Relaxed structures from a DFT study of In on Ga's site at the prismatic stacking fault on (11-20) in GaN (P63mc)

They can include metastable forms and reference structures, such as a clean host or a free molecule. Learned potentials proposed many of the starting structures, and made any amorphous part.

A guest at one site (Ga119InN120), relaxed in r2SCAN:
240
Lattice="10.3685 0 0 0 11.0286 0 -2.5921 0 24.0629" pbc="T T T"
Ga -0.003 0.918 0.729
N 3.229 0.918 0.724
Ga 5.182 0.918 0.731
N 8.414 0.918 0.73
N 0.637 4.596 0.731
Ga 2.59 4.596 0.73
N 5.821 4.596 0.733
Ga 7.774 4.596 0.732
Ga -0.002 6.433 0.731
N 3.229 6.433 0.729
Ga 5.182 6.433 0.732
N 8.413 6.433 0.731
N 0.637 10.11 0.73
Ga 2.59 10.109 0.728
N 5.821 10.11 0.731
Ga 7.774 10.11 0.731
N 0.637 1.837 2.318
Ga 2.589 1.837 2.312
N 5.822 1.838 2.319
Ga 7.774 1.838 2.319
Ga -0.002 3.675 2.321
N 3.229 3.675 2.318
Ga 5.182 3.674 2.321
N 8.413 3.675 2.322
N 0.637 7.351 2.322
Ga 2.59 7.351 2.319
N 5.822 7.351 2.322
Ga 7.774 7.351 2.322
Ga -0.002 9.188 2.32
N 3.229 9.187 2.316
Ga 5.182 9.188 2.32
N 8.414 9.189 2.32
Ga -0.003 0.914 3.906
N 3.23 0.914 3.894
Ga 5.182 0.914 3.905
N 8.413 0.916 3.907
N 0.637 4.592 3.912
Ga 2.59 4.594 3.909
N 5.821 4.592 3.912
Ga 7.774 4.594 3.913
Ga -0.002 6.429 3.912
N 3.229 6.43 3.908
Ga 5.182 6.429 3.911
N 8.413 6.432 3.912
N 0.637 10.105 3.911
Ga 2.59 10.106 3.905
N 5.822 10.105 3.91
Ga 7.774 10.108 3.911
N 0.636 1.833 5.496
Ga 2.588 1.836 5.476
N 5.823 1.832 5.495
Ga 7.775 1.837 5.497
Ga -0.003 3.67 5.502
N 3.229 3.673 5.498
Ga 5.183 3.669 5.502
N 8.413 3.676 5.505
N 0.637 7.345 5.505
Ga 2.591 7.348 5.5
N 5.822 7.344 5.505
Ga 7.775 7.351 5.504
Ga -0.002 9.183 5.502
N 3.23 9.184 5.493
Ga 5.183 9.182 5.5
N 8.414 9.189 5.502
N 3.229 0.915 7.048
Ga -0.005 0.901 7.079
Ga 5.178 0.902 7.075
N 8.415 0.921 7.085
N 0.637 4.583 7.095
Ga 2.587 4.598 7.085
N 5.82 4.581 7.095
Ga 7.771 4.603 7.091
Ga -0.005 6.417 7.09
N 3.23 6.428 7.088
Ga 5.18 6.414 7.088
N 8.413 6.436 7.094
N 0.638 10.096 7.093
Ga 2.589 10.109 7.077
N 5.821 10.096 7.092
Ga 7.772 10.115 7.088
Ga 2.591 1.844 8.632
N 0.643 1.829 8.668
N 5.839 1.834 8.653
Ga 7.774 1.856 8.674
Ga 0 3.655 8.692
N 3.236 3.671 8.675
Ga 5.182 3.651 8.692
N 8.425 3.68 8.679
N 0.647 7.34 8.68
Ga 2.592 7.35 8.685
N 5.833 7.337 8.677
Ga 7.777 7.364 8.691
Ga 0.003 9.167 8.691
N 3.239 9.166 8.651
Ga 5.182 9.16 8.684
N 8.428 9.187 8.672
N 3.298 0.899 10.096
Ga -0.035 0.929 10.219
Ga 5.223 0.905 10.205
N 8.397 0.965 10.231
Ga 2.595 4.573 10.241
Ga 7.782 4.575 10.246
Ga 0.005 6.443 10.244
Ga 5.191 6.441 10.242
N 3.248 6.474 10.245
N 8.431 6.485 10.248
N 5.852 10.035 10.237
N 0.652 10.059 10.247
Ga 2.601 10.055 10.219
Ga 7.783 10.082 10.235
N 0.655 4.532 10.25
N 5.838 4.53 10.25
N 3.276 9.946 12.043
Ga 7.768 0.932 12.096
N 0.503 0.999 12.087
N 5.809 0.973 12.093
In 2.619 1.053 12.082
N 3.243 4.522 12.101
N 8.435 4.54 12.096
Ga 0.008 4.581 12.102
Ga 5.188 4.579 12.101
Ga 2.6 6.448 12.096
Ga 7.781 6.448 12.098
N 0.658 6.49 12.093
N 5.837 6.49 12.093
N 8.409 10.048 12.09
Ga -0.02 10.101 12.094
Ga 5.197 10.066 12.083
Ga 0.001 7.377 13.645
Ga 2.593 9.166 13.632
N 8.385 1.84 13.674
Ga -0.045 1.876 13.67
Ga 5.22 1.873 13.683
N 0.646 3.689 13.675
Ga 2.594 3.711 13.705
N 5.839 3.703 13.672
Ga 7.774 3.674 13.655
N 3.237 7.337 13.67
N 8.425 7.348 13.661
Ga 5.181 7.371 13.65
N 0.646 9.205 13.654
N 5.831 9.194 13.668
Ga 7.772 9.171 13.651
N 3.296 1.929 13.83
N 0.632 0.937 15.248
N 0.634 6.455 15.248
Ga -0.002 10.126 15.247
N 3.223 10.109 15.236
Ga 5.176 10.124 15.249
N 8.416 10.103 15.245
Ga 2.585 0.92 15.303
N 5.829 0.923 15.268
Ga 7.77 0.906 15.266
Ga -0.006 4.62 15.261
N 3.232 4.627 15.286
Ga 5.181 4.62 15.262
N 8.414 4.596 15.253
Ga 2.584 6.446 15.268
Ga 7.773 6.43 15.253
N 5.824 6.452 15.251
Ga -0.002 1.849 16.846
N 8.415 1.841 16.845
N 0.638 3.687 16.842
N 5.821 3.684 16.843
Ga 7.774 3.678 16.843
Ga -0.004 7.366 16.841
N 3.23 7.368 16.849
Ga 5.183 7.364 16.842
N 8.413 7.357 16.84
N 0.637 9.203 16.836
Ga 2.59 9.2 16.839
N 5.82 9.201 16.839
Ga 7.774 9.194 16.838
N 3.229 1.845 16.88
Ga 5.181 1.846 16.852
Ga 2.592 3.683 16.858
N 0.635 0.925 18.436
N 5.823 0.925 18.439
Ga 7.775 0.922 18.436
N -1.955 4.6 18.433
Ga -0.002 4.604 18.434
N 3.23 4.605 18.445
Ga 5.182 4.603 18.436
N 0.637 6.442 18.43
Ga 2.59 6.442 18.436
N 5.821 6.44 18.432
Ga 7.774 6.437 18.431
N -1.956 10.113 18.431
Ga -0.003 10.117 18.431
N 3.229 10.116 18.434
Ga 5.182 10.117 18.433
Ga 2.588 0.923 18.456
N -1.955 1.843 20.025
Ga -0.004 1.844 20.025
N 3.23 1.845 20.038
Ga 5.183 1.843 20.028
N 0.637 3.681 20.023
Ga 2.59 3.682 20.03
N 5.822 3.681 20.025
Ga 7.774 3.68 20.024
N -1.955 7.356 20.022
Ga -0.002 7.358 20.022
N 3.229 7.358 20.027
Ga 5.182 7.357 20.024
N 0.637 9.195 20.02
Ga 2.59 9.194 20.023
N 5.821 9.195 20.022
Ga 7.774 9.194 20.021
N 0.637 0.921 21.613
Ga 2.589 0.921 21.621
N 5.822 0.921 21.616
Ga 7.774 0.921 21.614
N -1.955 4.599 21.614
Ga -0.003 4.599 21.614
N 3.229 4.601 21.619
Ga 5.182 4.599 21.615
N 0.637 6.436 21.612
Ga 2.59 6.437 21.615
N 5.821 6.436 21.613
Ga 7.774 6.436 21.613
N -1.955 10.112 21.612
Ga -0.002 10.113 21.611
N 3.229 10.113 21.614
Ga 5.182 10.113 21.613
N -1.955 1.84 23.203
Ga -0.003 1.84 23.201
N 3.23 1.841 23.208
Ga 5.182 1.84 23.205
N 0.637 3.677 23.202
Ga 2.59 3.678 23.206
N 5.821 3.677 23.204
Ga 7.774 3.678 23.204
N -1.955 7.354 23.204
Ga -0.002 7.354 23.203
N 3.229 7.355 23.206
Ga 5.182 7.354 23.204
N 0.637 9.191 23.2
Ga 2.59 9.191 23.203
N 5.821 9.191 23.203
Ga 7.774 9.191 23.202

A guest at one site (Ga119InN120), relaxed in r2SCAN:
240
Lattice="10.3685 0 0 0 11.0286 0 -2.5921 0 24.0629" pbc="T T T"
Ga -0.002 0.921 0.732
N 3.229 0.921 0.731
Ga 5.182 0.92 0.734
N 8.414 0.921 0.733
N 0.637 4.598 0.732
Ga 2.59 4.598 0.731
N 5.822 4.598 0.736
Ga 7.775 4.598 0.733
Ga -0.002 6.435 0.731
N 3.23 6.435 0.73
Ga 5.182 6.435 0.733
N 8.414 6.435 0.732
N 0.637 10.112 0.73
Ga 2.59 10.112 0.73
N 5.822 10.112 0.732
Ga 7.775 10.112 0.732
N 0.637 1.841 2.322
Ga 2.59 1.842 2.321
N 5.822 1.841 2.323
Ga 7.775 1.841 2.323
Ga -0.002 3.678 2.321
N 3.23 3.678 2.319
Ga 5.182 3.678 2.323
N 8.414 3.678 2.323
N 0.637 7.356 2.32
Ga 2.59 7.357 2.318
N 5.822 7.356 2.321
Ga 7.774 7.356 2.321
Ga -0.002 9.193 2.32
N 3.23 9.193 2.319
Ga 5.182 9.193 2.321
N 8.414 9.193 2.322
Ga -0.002 0.921 3.912
N 3.229 0.924 3.911
Ga 5.182 0.921 3.913
N 8.414 0.923 3.913
N 0.637 4.598 3.91
Ga 2.59 4.601 3.906
N 5.822 4.599 3.911
Ga 7.774 4.6 3.911
Ga -0.003 6.436 3.909
N 3.23 6.438 3.906
Ga 5.182 6.436 3.91
N 8.414 6.438 3.911
N 0.637 10.113 3.91
Ga 2.59 10.115 3.907
N 5.822 10.113 3.91
Ga 7.774 10.114 3.911
N 0.637 1.84 5.504
Ga 2.59 1.847 5.501
N 5.822 1.84 5.504
Ga 7.775 1.845 5.504
Ga -0.002 3.677 5.5
N 3.23 3.683 5.494
Ga 5.183 3.677 5.5
N 8.414 3.682 5.502
N 0.637 7.354 5.5
Ga 2.59 7.361 5.493
N 5.822 7.355 5.501
Ga 7.774 7.359 5.501
Ga -0.002 9.192 5.5
N 3.229 9.198 5.497
Ga 5.182 9.192 5.5
N 8.414 9.197 5.503
Ga -0.005 0.914 7.09
N 3.229 0.937 7.092
Ga 5.18 0.914 7.089
N 8.413 0.933 7.096
N 0.637 4.591 7.09
Ga 2.587 4.609 7.075
N 5.822 4.59 7.088
Ga 7.772 4.609 7.085
Ga -0.006 6.424 7.083
N 3.23 6.443 7.079
Ga 5.181 6.425 7.084
N 8.413 6.443 7.091
N 0.636 10.109 7.09
Ga 2.587 10.134 7.076
N 5.822 10.109 7.088
Ga 7.772 10.128 7.086
N 0.648 1.836 8.681
N 5.831 1.836 8.68
Ga 2.592 1.858 8.696
Ga 7.776 1.859 8.695
Ga 0 3.661 8.687
N 3.24 3.684 8.658
Ga 5.184 3.662 8.685
N 8.425 3.683 8.672
N 0.645 7.356 8.664
Ga 2.588 7.39 8.659
N 5.835 7.354 8.666
Ga 7.777 7.376 8.685
Ga -0.003 9.178 8.683
N 3.243 9.207 8.65
Ga 5.186 9.176 8.679
N 8.424 9.2 8.669
Ga 0.009 0.931 10.243
Ga 5.189 0.927 10.238
N 3.247 0.959 10.243
N 8.436 0.972 10.244
N 0.653 4.55 10.237
Ga 2.599 4.618 10.193
N 5.848 4.561 10.221
Ga 7.781 4.598 10.223
Ga 0.011 6.461 10.233
N 3.242 6.536 10.213
Ga 5.183 6.464 10.23
N 8.439 6.503 10.24
N 0.656 10.049 10.241
N 5.842 10.048 10.237
Ga 2.598 10.074 10.223
Ga 7.783 10.091 10.235
N 3.305 4.594 11.984
Ga 2.599 0.87 12.091
Ga 7.78 0.92 12.089
N 0.656 0.965 12.097
N 5.846 0.959 12.082
N 8.394 4.546 12.08
Ga -0.037 4.592 12.076
Ga 5.226 4.59 12.074
N 0.659 6.489 12.088
Ga 2.608 6.471 12.067
N 5.842 6.507 12.081
Ga 7.779 6.462 12.088
N 3.249 9.997 12.067
N 8.433 10.042 12.087
Ga 0.006 10.082 12.092
Ga 5.191 10.078 12.086
Ga -0.04 1.83 13.646
Ga 5.214 1.822 13.649
Ga 7.768 3.656 13.647
Ga 0.004 7.365 13.646
Ga 5.182 7.368 13.646
Ga 2.595 9.156 13.647
Ga 7.776 9.169 13.646
N 3.294 1.665 13.665
N 8.391 1.818 13.661
In 2.586 3.641 13.661
N 0.483 3.679 13.662
N 5.809 3.677 13.664
N 3.237 7.33 13.665
N 8.428 7.345 13.66
N 0.65 9.191 13.661
N 5.831 9.194 13.661
N 0.635 0.922 15.245
N 0.634 6.439 15.25
N 5.827 6.456 15.248
N 8.415 10.093 15.245
Ga 2.588 0.862 15.269
N 5.828 0.914 15.262
Ga 7.771 0.897 15.26
Ga -0.046 4.615 15.269
Ga 5.207 4.618 15.278
N 8.379 4.59 15.256
Ga 2.588 6.446 15.281
Ga 7.77 6.432 15.252
Ga -0.004 10.112 15.251
N 3.23 10.065 15.258
Ga 5.18 10.111 15.254
N 3.278 4.655 15.382
Ga 0.001 1.839 16.839
N 3.224 1.831 16.839
Ga 5.18 1.837 16.843
N 8.417 1.832 16.839
N 0.634 3.68 16.84
N 8.415 7.349 16.841
Ga -0.002 7.355 16.844
Ga 5.182 7.357 16.845
N 0.636 9.193 16.841
N 5.824 9.193 16.843
Ga 7.776 9.186 16.841
Ga 2.591 3.677 16.886
N 5.826 3.671 16.856
Ga 7.772 3.667 16.851
N 3.23 7.362 16.865
Ga 2.589 9.185 16.858
N 0.638 0.921 18.433
Ga 2.59 0.919 18.44
N 5.821 0.92 18.436
Ga 7.774 0.917 18.433
N -1.954 4.593 18.437
Ga -0.002 4.596 18.438
Ga 5.181 4.594 18.443
N 0.638 6.433 18.434
Ga 2.592 6.43 18.445
N 5.821 6.432 18.434
Ga 7.774 6.43 18.433
N -1.955 10.109 18.432
Ga -0.003 10.112 18.433
N 3.23 10.113 18.44
Ga 5.184 10.111 18.434
N 3.23 4.594 18.47
N -1.955 1.837 20.023
Ga -0.003 1.838 20.024
N 3.23 1.838 20.03
Ga 5.183 1.839 20.027
N 0.636 3.675 20.028
Ga 2.589 3.674 20.046
N 5.823 3.675 20.031
Ga 7.775 3.675 20.027
N -1.955 7.352 20.022
Ga -0.002 7.353 20.024
N 3.23 7.355 20.031
Ga 5.183 7.353 20.025
N 0.637 9.191 20.023
Ga 2.591 9.191 20.028
N 5.822 9.19 20.024
Ga 7.775 9.19 20.023
N 0.637 0.919 21.615
Ga 2.59 0.918 21.618
N 5.822 0.919 21.616
Ga 7.774 0.919 21.614
N -1.955 4.597 21.616
Ga -0.003 4.597 21.617
N 3.23 4.598 21.628
Ga 5.183 4.596 21.619
N 0.637 6.434 21.614
Ga 2.591 6.435 21.62
N 5.822 6.434 21.615
Ga 7.774 6.434 21.614
N -1.955 10.11 21.613
Ga -0.002 10.11 21.613
N 3.23 10.111 21.617
Ga 5.183 10.11 21.615
N -1.955 1.84 23.204
Ga -0.002 1.84 23.204
N 3.229 1.84 23.207
Ga 5.182 1.839 23.206
N 0.637 3.677 23.205
Ga 2.59 3.677 23.212
N 5.822 3.676 23.208
Ga 7.774 3.677 23.206
N -1.955 7.355 23.203
Ga -0.002 7.354 23.203
N 3.23 7.355 23.208
Ga 5.183 7.354 23.205
N 0.637 9.192 23.203
Ga 2.59 9.192 23.206
N 5.822 9.191 23.205
Ga 7.774 9.192 23.204

A guest at one site (Ga119InN120), relaxed in r2SCAN:
240
Lattice="10.3685 0 0 0 11.0286 0 -2.5921 0 24.0629" pbc="T T T"
Ga -0.002 0.919 0.734
N 3.229 0.919 0.734
Ga 5.182 0.919 0.74
N 8.414 0.919 0.736
N 0.637 4.596 0.733
Ga 2.59 4.597 0.733
N 5.821 4.597 0.737
Ga 7.774 4.597 0.734
Ga -0.002 6.434 0.733
N 3.229 6.434 0.732
Ga 5.182 6.434 0.735
N 8.413 6.434 0.733
N 0.637 10.11 0.733
Ga 2.59 10.11 0.732
N 5.821 10.111 0.735
Ga 7.774 10.11 0.734
N 0.637 1.839 2.324
Ga 2.589 1.839 2.323
N 5.822 1.839 2.328
Ga 7.774 1.839 2.325
Ga -0.002 3.676 2.323
N 3.229 3.676 2.323
Ga 5.182 3.676 2.325
N 8.413 3.676 2.324
N 0.637 7.353 2.323
Ga 2.59 7.353 2.322
N 5.821 7.353 2.325
Ga 7.774 7.353 2.323
Ga -0.002 9.19 2.323
N 3.229 9.19 2.322
Ga 5.182 9.19 2.324
N 8.413 9.19 2.324
Ga -0.003 0.917 3.913
N 3.229 0.919 3.911
Ga 5.182 0.917 3.915
N 8.413 0.919 3.914
N 0.637 4.595 3.913
Ga 2.589 4.597 3.912
N 5.821 4.595 3.915
Ga 7.774 4.597 3.914
Ga -0.003 6.432 3.912
N 3.229 6.434 3.911
Ga 5.182 6.432 3.913
N 8.413 6.434 3.913
N 0.637 10.109 3.913
Ga 2.59 10.111 3.912
N 5.821 10.109 3.914
Ga 7.774 10.111 3.914
N 0.637 1.836 5.504
Ga 2.59 1.841 5.499
N 5.822 1.836 5.505
Ga 7.774 1.841 5.504
Ga -0.002 3.673 5.504
N 3.229 3.678 5.502
Ga 5.182 3.673 5.504
N 8.413 3.679 5.506
N 0.637 7.35 5.504
N 5.821 7.349 5.505
Ga 2.59 7.355 5.5
Ga 7.774 7.355 5.504
Ga -0.002 9.187 5.504
N 3.229 9.192 5.502
Ga 5.182 9.187 5.504
N 8.413 9.193 5.505
Ga -0.006 0.907 7.088
N 3.229 0.926 7.085
Ga 5.179 0.907 7.088
N 8.413 0.926 7.094
N 0.636 4.587 7.094
Ga 2.587 4.606 7.086
N 5.821 4.586 7.095
Ga 7.771 4.606 7.09
Ga -0.006 6.421 7.088
N 3.229 6.439 7.088
Ga 5.179 6.42 7.088
N 8.413 6.44 7.093
N 0.637 10.102 7.094
Ga 2.587 10.122 7.086
N 5.821 10.102 7.093
Ga 7.771 10.121 7.089
N 0.647 1.833 8.674
N 5.833 1.833 8.673
Ga 2.591 1.855 8.678
Ga 7.776 1.856 8.689
Ga -0.001 3.658 8.691
N 3.24 3.679 8.672
Ga 5.184 3.656 8.691
N 8.424 3.68 8.677
N 0.647 7.348 8.672
N 5.833 7.346 8.671
Ga 2.59 7.372 8.679
Ga 7.776 7.37 8.688
Ga -0.001 9.172 8.689
N 3.24 9.192 8.667
Ga 5.184 9.169 8.687
N 8.424 9.194 8.674
Ga 0.004 0.929 10.234
Ga 5.193 0.925 10.23
N 3.251 0.958 10.214
N 8.433 0.97 10.237
N 0.657 4.542 10.241
N 5.84 4.54 10.242
Ga 2.599 4.587 10.229
Ga 7.781 4.582 10.238
Ga 0.005 6.45 10.235
N 3.249 6.498 10.229
Ga 5.191 6.451 10.235
N 8.432 6.491 10.241
N 5.84 10.045 10.241
N 0.657 10.05 10.243
Ga 2.599 10.083 10.232
Ga 7.782 10.089 10.238
Ga 2.595 0.949 12.046
Ga 7.781 0.929 12.083
N 0.65 0.979 12.086
N 5.848 0.967 12.075
N 8.435 4.542 12.086
Ga 0.006 4.587 12.09
N 3.249 4.566 12.072
Ga 5.189 4.59 12.09
N 0.654 6.495 12.084
Ga 2.597 6.453 12.076
N 5.844 6.494 12.083
Ga 7.784 6.45 12.09
Ga 0.01 10.095 12.094
N 3.242 10.055 12.087
Ga 5.186 10.093 12.09
N 8.437 10.051 12.087
N 3.288 1.908 13.52
N 8.39 1.84 13.648
Ga -0.04 1.867 13.625
Ga 5.211 1.872 13.615
Ga 2.59 3.69 13.617
Ga 7.774 3.671 13.642
N 3.241 7.321 13.646
Ga 0 7.368 13.643
Ga 5.183 7.366 13.639
Ga 2.594 9.137 13.628
N 5.837 9.187 13.644
Ga 7.774 9.165 13.634
N 0.644 3.683 13.655
N 5.836 3.7 13.656
N 8.426 7.343 13.657
N 0.646 9.196 13.661
N 0.479 0.931 15.241
In 2.594 0.908 15.245
N 5.793 0.93 15.243
Ga 7.761 0.909 15.247
Ga -0.002 4.607 15.248
N 3.224 4.579 15.244
Ga 5.176 4.609 15.248
N 8.416 4.589 15.243
N 0.638 6.442 15.242
Ga 2.59 6.417 15.247
N 5.819 6.445 15.242
Ga 7.771 6.423 15.247
N 3.281 9.947 15.242
Ga -0.045 10.104 15.247
Ga 5.209 10.091 15.247
N 8.379 10.09 15.242
N 8.379 1.841 16.846
N 0.633 3.681 16.839
N 5.826 3.698 16.839
Ga 7.772 3.687 16.839
N 3.229 7.319 16.85
Ga 5.182 7.349 16.841
N 8.415 7.345 16.836
Ga -0.002 7.351 16.837
N 0.634 9.193 16.833
N 5.827 9.185 16.85
Ga 7.772 9.18 16.846
Ga -0.042 1.852 16.853
Ga 5.21 1.857 16.864
Ga 2.591 3.705 16.867
Ga 2.591 9.15 16.85
N 3.278 1.91 16.969
N 0.634 0.925 18.431
N 5.826 0.915 18.447
Ga 7.772 0.915 18.442
N -1.954 4.596 18.435
Ga -0.003 4.6 18.435
Ga 5.181 4.602 18.438
N 0.635 6.438 18.434
Ga 2.587 6.434 18.449
N 5.824 6.437 18.436
Ga 7.775 6.434 18.433
N -1.952 10.108 18.431
Ga 0.001 10.112 18.429
N 3.224 10.109 18.43
Ga 5.179 10.11 18.433
Ga 2.59 0.926 18.473
N 3.23 4.611 18.458
N -1.954 1.839 20.028
Ga -0.002 1.84 20.028
Ga 5.181 1.839 20.033
N 0.637 3.678 20.025
Ga 2.591 3.677 20.036
N 5.821 3.676 20.025
Ga 7.774 3.676 20.024
N -1.956 7.355 20.024
Ga -0.003 7.356 20.024
N 3.23 7.36 20.032
Ga 5.183 7.356 20.026
N 0.637 9.194 20.023
Ga 2.59 9.195 20.029
N 5.821 9.193 20.026
Ga 7.774 9.192 20.024
N 3.229 1.84 20.059
N 0.636 0.919 21.619
Ga 2.588 0.919 21.636
N 5.823 0.919 21.622
Ga 7.775 0.92 21.618
N -1.955 4.597 21.615
Ga -0.002 4.597 21.615
N 3.229 4.6 21.623
Ga 5.182 4.597 21.617
N 0.637 6.435 21.614
Ga 2.59 6.436 21.619
N 5.821 6.434 21.616
Ga 7.774 6.434 21.614
N -1.956 10.11 21.615
Ga -0.003 10.111 21.615
N 3.229 10.112 21.62
Ga 5.183 10.111 21.617
N -1.955 1.84 23.208
Ga -0.003 1.84 23.208
N 3.23 1.841 23.219
Ga 5.182 1.84 23.21
N 0.637 3.677 23.206
Ga 2.59 3.678 23.211
N 5.821 3.677 23.207
Ga 7.774 3.677 23.206
N -1.955 7.353 23.205
Ga -0.003 7.354 23.205
N 3.229 7.354 23.209
Ga 5.182 7.353 23.206
N 0.637 9.191 23.205
Ga 2.59 9.19 23.209
N 5.821 9.191 23.207
Ga 7.774 9.191 23.205

A guest at one site (Ga119InN120), relaxed in r2SCAN:
240
Lattice="10.3685 0 0 0 11.0286 0 -2.5921 0 24.0629" pbc="T T T"
Ga -0.002 0.919 0.735
N 3.229 0.92 0.735
Ga 5.182 0.919 0.738
N 8.414 0.919 0.736
N 0.637 4.597 0.737
Ga 2.589 4.597 0.737
N 5.822 4.599 0.748
Ga 7.775 4.597 0.739
Ga -0.002 6.435 0.735
N 3.229 6.435 0.735
Ga 5.182 6.435 0.74
N 8.414 6.435 0.736
N 0.637 10.111 0.734
Ga 2.59 10.111 0.735
N 5.822 10.111 0.738
Ga 7.775 10.111 0.736
N 0.637 1.839 2.325
Ga 2.59 1.84 2.325
N 5.821 1.84 2.328
Ga 7.774 1.84 2.326
Ga -0.002 3.677 2.326
N 3.229 3.677 2.326
Ga 5.182 3.677 2.332
N 8.414 3.677 2.328
N 0.637 7.354 2.325
Ga 2.59 7.355 2.325
N 5.822 7.355 2.329
Ga 7.775 7.355 2.326
Ga -0.002 9.191 2.325
N 3.229 9.192 2.325
Ga 5.182 9.192 2.328
N 8.414 9.192 2.326
Ga -0.002 0.919 3.915
N 3.229 0.921 3.915
Ga 5.182 0.919 3.917
N 8.414 0.921 3.916
N 0.637 4.597 3.915
Ga 2.59 4.599 3.914
N 5.822 4.597 3.919
Ga 7.775 4.599 3.917
Ga -0.002 6.434 3.915
N 3.229 6.436 3.914
Ga 5.182 6.434 3.917
N 8.414 6.436 3.916
N 0.637 10.11 3.915
Ga 2.59 10.113 3.914
N 5.822 10.111 3.917
Ga 7.774 10.113 3.916
N 0.637 1.837 5.507
Ga 2.59 1.843 5.504
N 5.822 1.837 5.508
Ga 7.775 1.843 5.507
Ga -0.002 3.675 5.505
N 3.23 3.68 5.503
Ga 5.182 3.675 5.507
N 8.414 3.68 5.507
N 0.637 7.352 5.506
Ga 2.59 7.358 5.504
N 5.822 7.352 5.508
Ga 7.775 7.358 5.507
Ga -0.002 9.19 5.506
N 3.229 9.195 5.506
Ga 5.183 9.189 5.507
N 8.414 9.195 5.508
Ga -0.005 0.909 7.091
N 3.229 0.929 7.094
Ga 5.18 0.909 7.092
N 8.413 0.928 7.097
N 0.637 4.591 7.094
Ga 2.587 4.61 7.084
N 5.822 4.591 7.095
Ga 7.772 4.61 7.09
Ga -0.005 6.424 7.091
N 3.229 6.444 7.093
Ga 5.18 6.424 7.092
N 8.413 6.443 7.097
N 0.637 10.104 7.096
Ga 2.587 10.124 7.089
N 5.821 10.104 7.097
Ga 7.772 10.123 7.092
N 0.648 1.836 8.676
N 5.832 1.835 8.676
Ga 2.592 1.859 8.688
Ga 7.776 1.858 8.692
Ga -0.001 3.659 8.688
N 3.241 3.681 8.664
Ga 5.185 3.659 8.688
N 8.424 3.682 8.674
N 0.647 7.351 8.676
Ga 2.591 7.377 8.687
N 5.833 7.351 8.676
Ga 7.776 7.374 8.692
Ga -0.001 9.175 8.692
N 3.24 9.2 8.674
Ga 5.184 9.174 8.692
N 8.424 9.198 8.678
Ga 0.006 0.937 10.24
Ga 5.19 0.936 10.239
N 3.249 0.981 10.24
N 8.433 0.978 10.244
N 0.655 4.542 10.237
N 5.844 4.541 10.237
Ga 2.597 4.585 10.218
Ga 7.784 4.583 10.235
Ga 5.191 6.449 10.237
Ga 0.006 6.45 10.238
N 3.25 6.494 10.234
N 8.433 6.492 10.244
N 0.657 10.057 10.243
Ga 2.599 10.101 10.235
N 5.841 10.056 10.243
Ga 7.782 10.098 10.239
N 3.249 4.527 12.05
Ga 2.599 0.937 12.088
Ga 7.782 0.935 12.093
N 0.657 0.978 12.089
N 5.84 0.977 12.087
N 8.435 4.537 12.083
Ga 0.007 4.579 12.086
Ga 5.189 4.574 12.081
Ga 2.601 6.442 12.08
Ga 7.782 6.445 12.092
N 0.658 6.487 12.086
N 5.84 6.484 12.087
Ga 0.005 10.098 12.091
N 3.25 10.062 12.082
Ga 5.192 10.098 12.091
N 8.433 10.055 12.088
Ga 0.002 1.855 13.644
Ga 5.181 1.854 13.642
Ga 2.59 3.66 13.6
N 5.837 3.673 13.641
Ga 7.774 3.652 13.63
Ga 0 7.371 13.636
N 3.241 7.36 13.629
Ga 5.183 7.374 13.634
Ga 2.589 9.17 13.623
Ga 7.777 9.171 13.639
N 3.235 1.83 13.66
N 8.427 1.831 13.657
N 0.644 3.683 13.656
N 8.426 7.347 13.652
N 0.646 9.196 13.652
N 5.835 9.195 13.651
N 3.278 4.658 15.106
N 0.634 0.923 15.244
Ga 2.588 0.865 15.232
N 5.826 0.915 15.228
Ga 7.769 0.897 15.237
Ga -0.045 4.616 15.229
Ga 5.208 4.621 15.218
N 8.379 4.591 15.231
N 0.634 6.441 15.237
Ga 2.588 6.45 15.216
Ga 7.769 6.434 15.243
N 5.826 6.459 15.238
Ga -0.005 10.114 15.244
N 3.229 10.067 15.227
Ga 5.179 10.112 15.241
N 8.414 10.094 15.24
N 3.279 1.678 16.834
Ga -0.042 1.82 16.835
Ga 5.211 1.808 16.835
N 8.379 1.821 16.834
N 0.48 3.679 16.834
In 2.596 3.671 16.836
N 5.793 3.679 16.834
Ga 7.764 3.672 16.834
N 3.224 7.338 16.833
N 8.417 7.349 16.834
Ga 0.001 7.353 16.834
Ga 5.18 7.355 16.835
N 0.639 9.192 16.834
Ga 2.592 9.179 16.835
N 5.819 9.195 16.834
Ga 7.774 9.186 16.835
N 0.634 0.918 18.427
Ga 2.59 0.877 18.444
N 5.826 0.91 18.444
Ga 7.772 0.909 18.439
Ga -0.042 4.605 18.446
N 8.379 4.598 18.439
N 0.634 6.434 18.432
Ga 7.772 6.444 18.431
N 5.826 6.452 18.432
N -1.954 10.102 18.43
Ga -0.002 10.104 18.43
N 3.229 10.076 18.443
Ga 5.181 10.102 18.434
Ga 5.21 4.611 18.456
Ga 2.591 6.461 18.458
N 3.279 4.667 18.564
N -1.952 1.836 20.023
Ga 0.001 1.838 20.022
N 3.224 1.837 20.022
Ga 5.179 1.837 20.025
N 0.634 3.679 20.023
N 5.827 3.67 20.039
Ga 7.772 3.671 20.034
N -1.954 7.353 20.026
Ga -0.002 7.354 20.027
N 3.23 7.368 20.049
Ga 5.182 7.357 20.029
N 0.635 9.192 20.026
Ga 2.588 9.191 20.042
N 5.824 9.192 20.028
Ga 7.776 9.19 20.026
Ga 2.59 3.682 20.066
N 0.637 0.921 21.615
Ga 2.59 0.922 21.622
N 5.821 0.921 21.618
Ga 7.774 0.92 21.616
N -1.954 4.596 21.62
Ga -0.002 4.596 21.621
Ga 5.181 4.595 21.625
N 0.638 6.433 21.617
Ga 2.591 6.433 21.628
N 5.821 6.432 21.617
Ga 7.774 6.433 21.616
N -1.955 10.111 21.616
Ga -0.003 10.112 21.617
N 3.23 10.117 21.624
Ga 5.183 10.112 21.618
N 3.23 4.596 21.652
N -1.955 1.839 23.207
Ga -0.003 1.839 23.207
N 3.23 1.84 23.213
Ga 5.183 1.839 23.21
N 0.636 3.676 23.211
Ga 2.589 3.676 23.228
N 5.823 3.676 23.214
Ga 7.775 3.677 23.21
N -1.955 7.354 23.207
Ga -0.002 7.354 23.207
N 3.23 7.356 23.215
Ga 5.182 7.354 23.209
N 0.637 9.192 23.207
Ga 2.59 9.193 23.212
N 5.822 9.191 23.208
Ga 7.774 9.191 23.207
